Relaxed structures: P63/mmc Mo2GaC(0001) on R-3m Th3N4(0001)

7 cells of Mo2GaC(0001) on 4 of Th3N4(0001), with [1-540] along [1-210]; the film is strained by −3.9% and −3.9% in the plane and +5.7% along its normal. The learned potential PET-MAD placed the film on the substrate, for up to three pairs of terminations. DFT then relaxed up to 6 Å on each side of the interface, with the rest of the substrate held and the rest of the film rigid, and the same atoms of each slab alone.

The strained slab of P63/mmc Mo2GaC(0001) alone (14 C, 14 Ga and 28 Mo atoms), relaxed in r2SCAN+rVV10:
56
Lattice="7.744 0 0 -3.872 6.7065 0 0 0 25.6" pbc="T T F"
Mo 5.264 0.473 7.089
Mo 0.286 1.431 7.089
Mo 3.052 2.389 7.089
Mo -1.927 3.348 7.089
Mo 0.839 4.306 7.089
Mo 3.605 5.264 7.089
Mo -1.373 6.222 7.089
C 6.918 0.159 8.292
C 1.94 1.117 8.292
C 4.706 2.075 8.292
C -0.273 3.033 8.292
C 2.493 3.991 8.292
C -2.485 4.949 8.292
C 0.281 5.907 8.292
Mo 3.595 0.801 9.579
Mo 6.361 1.759 9.579
Mo 1.383 2.717 9.579
Mo 4.148 3.675 9.579
Mo -0.83 4.633 9.579
Mo 1.936 5.591 9.579
Mo -3.042 6.55 9.579
Ga 5.257 0.48 11.726
Ga 0.279 1.438 11.726
Ga 3.045 2.396 11.726
Ga -1.934 3.354 11.726
Ga 0.832 4.312 11.726
Ga 3.598 5.27 11.726
Ga -1.38 6.228 11.726
Mo 3.594 0.802 13.891
Mo 6.359 1.76 13.891
Mo 1.381 2.718 13.891
Mo 4.147 3.676 13.891
Mo -0.832 4.635 13.891
Mo 1.934 5.593 13.891
Mo -3.044 6.551 13.891
C 6.915 0.167 15.175
C 1.936 1.125 15.175
C 4.702 2.083 15.175
C -0.276 3.041 15.175
C 2.49 3.999 15.175
C -2.489 4.957 15.175
C 0.277 5.915 15.175
Mo 5.263 0.488 16.432
Mo 0.285 1.446 16.432
Mo 3.05 2.404 16.432
Mo -1.928 3.362 16.432
Mo 0.838 4.32 16.432
Mo 3.603 5.278 16.432
Mo -1.375 6.237 16.432
Ga 3.602 0.807 18.573
Ga 6.368 1.765 18.573
Ga 1.39 2.723 18.573
Ga 4.155 3.681 18.573
Ga -0.823 4.639 18.573
Ga 1.943 5.597 18.573
Ga -3.035 6.555 18.573
